Relaxed structures: Pnma SrSnO3(001) on R3c BiFeO3(11-20)

1 cell of SrSnO3(001) on 1 of BiFeO3(11-20), with [100] along [1-10-1]; the film is strained by −2.1% and −2.8% in the plane and +1.9% along its normal. The learned potential PET-MAD placed the film on the substrate, for up to three pairs of terminations. DFT then relaxed up to 6 Å on each side of the interface, with the rest of the substrate held and the rest of the film rigid, and the same atoms of each slab alone.

The interface (14 Bi, 14 Fe, 84 O, 14 Sn and 14 Sr atoms), relaxed in r2SCAN+rVV10:
140
Lattice="5.5861 0 0 0.056 7.88 0 0 0 53.76" pbc="T T F"
O 1.522 2.334 7.348
O 3.666 6.381 7.506
O 0.535 4.787 7.822
Bi 2.455 4.112 8.194
Fe 5.257 6.23 8.408
Bi 2.62 0.006 8.637
O 0.269 0.144 8.628
Fe 0.297 2.053 8.634
O 4.515 2.692 9.673
O 2.014 6.145 9.771
O 1.663 2.656 9.997
O 4.798 6.052 10.236
O 3.372 0.372 10.874
Fe 3.112 2.246 11.225
Bi 0.065 3.957 11.252
Fe 3.115 6.069 11.279
Bi 0.062 7.845 11.291
O 3.373 4.194 11.642
O 4.91 2.113 12.373
O 1.757 6.564 12.574
O 4.549 6.59 12.756
O 2.11 2.106 12.902
O 0.609 4.245 13.643
Bi 2.832 0.027 14.027
Fe 0.333 2.194 14.027
Bi 2.86 3.967 14.027
Fe 0.361 6.134 14.027
O 0.581 0.304 14.411
O 2.138 6.046 15.151
O 4.521 2.65 15.298
O 1.728 2.65 15.535
O 4.931 6.046 15.682
O 3.374 0.304 16.422
Bi 0.039 0.027 16.806
Fe 3.126 2.194 16.806
Bi 0.067 3.967 16.806
Fe 3.154 6.134 16.806
O 3.402 4.245 17.19
O 4.903 2.106 17.93
O 1.756 6.59 18.077
O 4.549 6.59 18.314
O 2.11 2.106 18.461
O 0.609 4.245 19.201
Bi 2.832 0.027 19.585
Fe 0.333 2.194 19.585
Bi 2.86 3.967 19.585
Fe 0.361 6.134 19.585
O 0.581 0.304 19.969
O 2.138 6.046 20.709
O 4.514 2.634 20.845
O 1.719 2.649 21.072
O 4.933 6.048 21.227
O 3.38 0.293 21.981
Fe 3.119 2.188 22.329
Fe 3.155 6.123 22.347
Bi 0.031 0.006 22.361
Bi 0.048 3.957 22.355
O 3.383 4.23 22.687
O 4.869 2.114 23.491
O 1.768 6.544 23.637
O 4.556 6.551 23.821
O 2.081 2.073 23.96
O 0.606 4.226 24.727
Bi 2.761 0.091 25.047
Fe 0.277 2.198 25.149
Bi 2.797 4.01 25.071
Fe 0.281 6.16 25.164
O 0.605 0.291 25.44
O 2.025 5.905 26.302
O 1.773 2.677 26.537
O 4.61 2.469 26.572
O 4.831 6.042 26.754
O 3.021 0.282 27.491
Sr 0.25 0.283 27.929
Sr 0.392 4.219 27.942
Sn 3.141 2.25 27.987
Sn 3.194 6.182 27.973
O 3.216 4.221 28.415
O 1.61 6.446 29.244
O 1.628 1.949 29.318
O 4.427 1.891 29.524
O 4.404 6.542 29.579
O 0.262 4.215 30.428
Sr 3.006 0.284 30.868
Sn 0.342 2.245 30.873
Sr 3.248 4.224 30.894
Sn 0.363 6.19 30.861
O 0.401 0.276 31.313
O 1.883 2.563 32.176
O 1.903 5.883 32.167
O 4.681 2.543 32.479
O 4.699 5.891 32.471
O 3.162 0.276 33.343
Sr 0.204 0.276 33.783
Sn 3.122 2.247 33.774
Sr 0.453 4.217 33.764
Sn 3.149 6.187 33.774
O 3.081 4.217 34.204
O 1.563 1.949 35.068
O 1.6 6.482 35.077
O 4.355 1.949 35.394
O 4.393 6.482 35.385
O 0.288 4.217 36.258
Sr 2.997 0.276 36.679
Sn 0.329 2.247 36.688
Sr 3.245 4.217 36.698
Sn 0.356 6.187 36.689
O 0.369 0.277 37.119
O 1.888 2.543 37.983
O 1.906 5.891 37.992
O 4.681 2.543 38.309
O 4.699 5.891 38.3
O 3.162 0.276 39.172
Sr 0.204 0.276 39.613
Sn 3.122 2.247 39.603
Sr 0.453 4.217 39.594
Sn 3.149 6.187 39.603
O 3.081 4.217 40.034
O 1.563 1.949 40.898
O 1.6 6.482 40.907
O 4.355 1.949 41.224
O 4.393 6.482 41.215
O 0.259 4.217 42.082
Sr 3.017 0.275 42.518
Sn 0.33 2.251 42.532
Sr 3.298 4.217 42.451
Sn 0.357 6.185 42.533
O 0.396 0.278 42.979
O 2.022 2.498 43.628
O 2.042 5.933 43.636
O 4.746 2.527 44.236
O 4.766 5.913 44.231
O 3.418 0.278 45.264
Sn 3.028 2.317 45.356
Sn 3.053 6.126 45.359
Sr 0.328 0.288 45.487
Sr 0.364 4.225 45.796
O 3.47 4.219 46.007
O 1.439 2.171 46.472
O 1.463 6.278 46.473

The strained slab of Pnma SrSnO3(001) alone (42 O, 14 Sn and 14 Sr atoms), relaxed in r2SCAN+rVV10:
70
Lattice="5.5861 0 0 0.056 7.88 0 0 0 33.6" pbc="T T F"
O 4.79 2.324 7.023
O 4.821 6.086 7.019
O 2.795 0.271 7.498
Sr 0.286 0.263 7.658
Sr 0.328 4.201 7.987
Sn 3.208 2.175 8.138
Sn 3.239 6.243 8.134
O 2.833 4.211 8.24
O 1.487 1.961 9.246
O 1.524 6.46 9.251
O 4.21 1.998 9.865
O 4.246 6.433 9.856
O 0.256 4.213 10.505
Sn 0.347 6.186 10.948
Sr 2.938 0.273 11.036
Sn 0.319 2.24 10.95
Sr 3.219 4.216 10.972
O 0.393 0.273 11.403
O 1.874 2.541 12.26
O 1.892 5.888 12.268
O 4.683 2.54 12.593
O 4.701 5.888 12.584
O 3.164 0.273 13.457
Sr 0.206 0.273 13.897
Sn 3.124 2.244 13.888
Sr 0.455 4.214 13.878
Sn 3.151 6.184 13.887
O 3.083 4.214 14.318
O 1.565 1.946 15.182
O 1.602 6.479 15.191
O 4.357 1.946 15.508
O 4.395 6.479 15.499
O 0.29 4.214 16.371
Sr 2.999 0.273 16.793
Sn 0.331 2.244 16.802
Sr 3.247 4.214 16.811
Sn 0.358 6.184 16.802
O 0.371 0.274 17.233
O 1.89 2.54 18.097
O 1.907 5.888 18.105
O 4.683 2.54 18.422
O 4.701 5.888 18.414
O 3.164 0.273 19.286
Sr 0.206 0.273 19.726
Sn 3.124 2.244 19.717
Sr 0.455 4.214 19.708
Sn 3.151 6.184 19.717
O 3.083 4.214 20.147
O 1.565 1.946 21.011
O 1.602 6.479 21.02
O 4.357 1.946 21.337
O 4.395 6.479 21.328
O 0.261 4.214 22.195
Sr 3.018 0.272 22.631
Sn 0.332 2.248 22.645
Sr 3.3 4.214 22.565
Sn 0.359 6.182 22.647
O 0.398 0.275 23.093
O 2.024 2.495 23.742
O 2.044 5.93 23.75
O 4.748 2.524 24.349
O 4.768 5.91 24.345
O 3.42 0.275 25.377
Sn 3.03 2.314 25.47
Sn 3.055 6.123 25.473
Sr 0.33 0.285 25.601
Sr 0.366 4.222 25.91
O 3.472 4.216 26.12
O 1.441 2.168 26.585
O 1.465 6.275 26.586

The interface (14 Bi, 14 Fe, 84 O, 14 Sn and 14 Sr atoms), relaxed in r2SCAN+rVV10:
140
Lattice="5.5861 0 0 0.056 7.88 0 0 0 53.76" pbc="T T F"
O 4.912 6.392 7.256
O 4.063 2.025 7.426
O 0.681 3.94 7.9
Bi 3.659 0.005 8.14
Bi 2.898 3.822 8.372
Fe 0.043 2.312 8.568
Fe 0.363 5.732 8.572
O 0.051 0.487 8.912
O 2.006 5.811 9.503
O 1.801 2.571 9.788
O 4.423 2.894 9.903
O 4.821 5.988 10.117
O 3.378 0.286 10.798
Fe 3.048 6.154 11.13
Bi 5.575 0.065 11.239
Fe 3.067 2.179 11.196
Bi 5.564 4.093 11.372
O 3.353 4.306 11.698
O 4.871 2.115 12.38
O 1.758 6.572 12.497
O 4.549 6.59 12.724
O 2.11 2.106 12.871
O 0.609 4.245 13.611
Bi 2.832 0.027 13.995
Fe 0.333 2.194 13.995
Bi 2.86 3.967 13.995
Fe 0.361 6.134 13.995
O 0.581 0.304 14.379
O 2.138 6.046 15.119
O 4.521 2.65 15.266
O 1.728 2.65 15.503
O 4.931 6.046 15.65
O 3.374 0.304 16.39
Bi 0.039 0.027 16.774
Fe 3.126 2.194 16.774
Bi 0.067 3.967 16.774
Fe 3.154 6.134 16.774
O 3.402 4.245 17.158
O 4.903 2.106 17.898
O 1.756 6.59 18.045
O 4.549 6.59 18.282
O 2.11 2.106 18.429
O 0.609 4.245 19.169
Bi 2.832 0.027 19.553
Fe 0.333 2.194 19.553
Bi 2.86 3.967 19.553
Fe 0.361 6.134 19.553
O 0.581 0.304 19.937
O 2.138 6.046 20.677
O 4.513 2.634 20.813
O 1.719 2.648 21.041
O 4.931 6.048 21.193
O 3.379 0.294 21.949
Bi 0.029 0.008 22.327
Fe 3.119 2.189 22.297
Bi 0.046 3.958 22.322
Fe 3.155 6.123 22.315
O 3.383 4.229 22.657
O 4.87 2.112 23.456
O 1.769 6.543 23.609
O 4.557 6.552 23.787
O 2.081 2.07 23.93
O 0.6 4.226 24.693
Bi 2.757 0.098 25.012
Bi 2.79 4.016 25.043
Fe 0.271 2.199 25.118
Fe 0.277 6.162 25.132
O 0.602 0.292 25.409
O 2.008 5.895 26.278
O 4.6 2.464 26.538
O 1.764 2.681 26.506
O 4.817 6.045 26.717
O 3.005 0.282 27.458
Sr 0.242 0.283 27.898
Sr 0.38 4.221 27.909
Sn 3.184 6.182 27.94
Sn 3.131 2.249 27.954
O 3.216 4.221 28.384
O 1.602 6.443 29.215
O 1.619 1.952 29.287
O 4.417 1.887 29.491
O 4.395 6.545 29.544
O 0.249 4.215 30.396
Sr 2.995 0.284 30.836
Sn 0.33 2.244 30.84
Sn 0.351 6.19 30.829
Sr 3.235 4.224 30.862
O 0.391 0.276 31.281
O 1.87 2.564 32.144
O 1.89 5.883 32.136
O 4.669 2.542 32.447
O 4.686 5.891 32.438
O 3.15 0.276 33.311
Sn 3.11 2.247 33.742
Sr 0.441 4.217 33.732
Sn 3.137 6.187 33.742
Sr 0.192 0.275 33.751
O 3.069 4.217 34.172
O 1.55 1.949 35.036
O 1.588 6.482 35.045
O 4.343 1.949 35.362
O 4.38 6.482 35.353
O 0.276 4.217 36.225
Sr 2.985 0.275 36.647
Sn 0.316 2.247 36.656
Sr 3.233 4.217 36.666
Sn 0.344 6.187 36.656
O 0.357 0.277 37.087
O 1.876 2.543 37.951
O 1.893 5.891 37.96
O 4.669 2.542 38.277
O 4.686 5.891 38.268
O 3.15 0.276 39.14
Sr 0.192 0.275 39.58
Sn 3.11 2.247 39.571
Sr 0.441 4.217 39.562
Sn 3.137 6.187 39.571
O 3.069 4.217 40.002
O 1.55 1.949 40.865
O 1.588 6.482 40.875
O 4.343 1.949 41.192
O 4.38 6.482 41.183
O 0.357 4.21 42.028
Sr 3.172 4.253 42.435
Sr 2.995 0.279 42.487
Sn 0.292 2.256 42.502
Sn 0.353 6.179 42.494
O 0.297 0.277 42.934
O 1.98 2.467 43.58
O 4.544 5.718 43.828
O 1.76 5.976 44.06
O 4.711 2.536 44.291
O 3.161 0.283 45.097
Sn 2.943 2.32 45.331
Sr 0.329 0.291 45.434
Sn 3.397 6.156 45.373
Sr 0.395 4.272 45.709
O 3.013 4.267 45.93
O 1.383 2.123 46.486
O 4.953 6.326 46.565

The strained slab of Pnma SrSnO3(001) alone (42 O, 14 Sn and 14 Sr atoms), relaxed in r2SCAN+rVV10:
70
Lattice="5.5861 0 0 0.056 7.88 0 0 0 33.6" pbc="T T F"
O 1.345 6.06 6.918
O 4.848 2.365 6.962
O 3.179 0.243 7.549
Sr 0.261 0.238 7.733
Sr 0.319 4.204 8.015
Sn 3.286 2.185 8.107
Sn 2.91 6.219 8.08
O 3.084 4.211 8.335
O 1.519 1.968 9.164
O 4.597 6.404 9.326
O 1.852 6.543 9.714
O 4.248 2.033 9.851
O 0.324 4.212 10.524
Sn 0.337 2.236 10.938
Sr 3.07 0.268 11.015
Sr 3.206 4.23 10.954
Sn 0.348 6.184 10.958
O 0.271 0.273 11.392
O 1.897 2.499 12.211
O 1.834 5.855 12.354
O 4.668 2.538 12.578
O 4.685 5.887 12.569
O 3.148 0.272 13.441
Sr 0.191 0.271 13.882
Sn 3.108 2.243 13.872
Sr 0.439 4.213 13.863
Sn 3.136 6.183 13.872
O 3.067 4.213 14.303
O 1.549 1.945 15.167
O 1.586 6.478 15.176
O 4.342 1.945 15.493
O 4.379 6.478 15.484
O 0.274 4.213 16.356
Sr 2.984 0.271 16.778
Sn 0.315 2.243 16.787
Sr 3.232 4.213 16.796
Sn 0.343 6.183 16.787
O 0.355 0.273 17.217
O 1.875 2.539 18.082
O 1.892 5.887 18.09
O 4.668 2.538 18.407
O 4.685 5.887 18.398
O 3.148 0.272 19.271
Sr 0.191 0.271 19.711
Sn 3.108 2.243 19.702
Sr 0.439 4.213 19.692
Sn 3.136 6.183 19.702
O 3.067 4.213 20.132
O 1.549 1.945 20.996
O 1.586 6.478 21.005
O 4.342 1.945 21.322
O 4.379 6.478 21.313
O 0.356 4.207 22.159
Sr 2.994 0.275 22.617
Sn 0.291 2.252 22.632
Sr 3.171 4.249 22.566
Sn 0.352 6.175 22.625
O 0.296 0.273 23.065
O 1.979 2.463 23.711
O 4.543 5.714 23.958
O 1.759 5.972 24.191
O 4.71 2.532 24.422
O 3.16 0.279 25.228
Sn 2.942 2.315 25.462
Sn 3.396 6.152 25.503
Sr 0.327 0.287 25.564
Sr 0.394 4.268 25.839
O 3.011 4.263 26.06
O 1.382 2.119 26.617
O 4.952 6.322 26.695

The interface (14 Bi, 14 Fe, 84 O, 14 Sn and 14 Sr atoms), relaxed in r2SCAN+rVV10:
140
Lattice="5.5861 0 0 0.056 7.88 0 0 0 53.76" pbc="T T F"
O 1.236 6.651 7.249
O 1.953 2.045 7.604
Bi 2.511 0.028 8.248
O 0.556 4.12 8.251
Bi 2.807 3.88 8.503
Fe 0.474 5.918 8.741
Fe 0.45 2.299 8.864
O 0.591 0.458 9.175
O 2.131 5.901 9.748
O 4.46 2.699 9.845
O 1.821 2.822 10.171
O 4.902 6.094 10.186
O 3.373 0.312 11.009
Fe 3.128 6.19 11.332
Bi 0.006 0.077 11.391
Fe 3.163 2.195 11.371
Bi 5.613 4.102 11.471
O 3.432 4.306 11.789
O 4.884 2.174 12.494
O 1.757 6.551 12.655
O 4.549 6.59 12.855
O 2.11 2.106 13.002
O 0.609 4.245 13.743
Bi 2.832 0.027 14.126
Fe 0.333 2.194 14.126
Bi 2.86 3.967 14.126
Fe 0.361 6.134 14.126
O 0.581 0.304 14.51
O 2.138 6.046 15.251
O 4.521 2.65 15.397
O 1.728 2.65 15.635
O 4.931 6.046 15.781
O 3.374 0.304 16.522
Bi 0.039 0.027 16.905
Fe 3.126 2.194 16.905
Bi 0.067 3.967 16.905
Fe 3.154 6.134 16.905
O 3.402 4.245 17.289
O 4.903 2.106 18.03
O 1.756 6.59 18.177
O 4.549 6.59 18.414
O 2.11 2.106 18.56
O 0.609 4.245 19.301
Bi 2.832 0.027 19.685
Fe 0.333 2.194 19.685
Bi 2.86 3.967 19.685
Fe 0.361 6.134 19.685
O 0.581 0.304 20.068
O 2.138 6.046 20.809
O 4.514 2.634 20.944
O 1.719 2.648 21.172
O 4.931 6.048 21.326
O 3.379 0.293 22.081
Fe 3.119 2.188 22.428
Fe 3.155 6.123 22.447
Bi 0.03 0.007 22.46
Bi 0.047 3.957 22.454
O 3.383 4.23 22.787
O 4.869 2.113 23.588
O 1.769 6.543 23.739
O 4.556 6.551 23.919
O 2.082 2.071 24.061
O 0.602 4.225 24.825
Bi 2.759 0.094 25.146
Fe 0.274 2.198 25.249
Bi 2.793 4.012 25.173
Fe 0.279 6.16 25.263
O 0.604 0.291 25.54
O 2.016 5.899 26.406
O 1.768 2.679 26.638
O 4.603 2.467 26.669
O 4.824 6.043 26.851
O 3.012 0.282 27.591
Sr 0.246 0.282 28.029
Sr 0.385 4.219 28.041
Sn 3.136 2.249 28.086
Sn 3.189 6.181 28.072
O 3.217 4.221 28.514
O 1.605 6.444 29.345
O 1.624 1.949 29.419
O 4.423 1.888 29.622
O 4.399 6.543 29.677
O 0.256 4.214 30.528
Sr 3.001 0.283 30.968
Sn 0.336 2.244 30.972
Sr 3.241 4.223 30.994
Sn 0.357 6.189 30.961
O 0.396 0.275 31.413
O 1.876 2.563 32.275
O 1.896 5.882 32.267
O 4.675 2.542 32.579
O 4.693 5.89 32.57
O 3.156 0.276 33.442
Sr 0.198 0.275 33.883
Sn 3.116 2.246 33.873
Sr 0.447 4.216 33.864
Sn 3.143 6.186 33.873
O 3.075 4.217 34.304
O 1.557 1.949 35.168
O 1.594 6.482 35.177
O 4.349 1.949 35.494
O 4.387 6.482 35.485
O 0.282 4.217 36.357
Sr 2.991 0.275 36.779
Sn 0.323 2.246 36.788
Sr 3.239 4.216 36.797
Sn 0.35 6.186 36.788
O 0.363 0.276 37.218
O 1.882 2.542 38.083
O 1.899 5.89 38.091
O 4.675 2.542 38.408
O 4.693 5.89 38.4
O 3.156 0.276 39.272
Sr 0.198 0.275 39.712
Sn 3.116 2.246 39.703
Sr 0.447 4.216 39.694
Sn 3.143 6.186 39.703
O 3.075 4.217 40.133
O 1.557 1.949 40.997
O 1.594 6.482 41.006
O 4.349 1.949 41.323
O 4.387 6.482 41.314
O 0.253 4.217 42.181
Sr 3.01 0.274 42.617
Sn 0.324 2.25 42.631
Sr 3.292 4.216 42.551
Sn 0.351 6.184 42.633
O 0.39 0.277 43.079
O 2.016 2.497 43.728
O 2.036 5.932 43.736
O 4.74 2.526 44.335
O 4.76 5.912 44.331
O 3.412 0.277 45.363
Sn 3.022 2.316 45.456
Sn 3.047 6.125 45.459
Sr 0.322 0.287 45.587
Sr 0.358 4.224 45.895
O 3.464 4.218 46.106
O 1.433 2.17 46.571
O 1.457 6.278 46.572
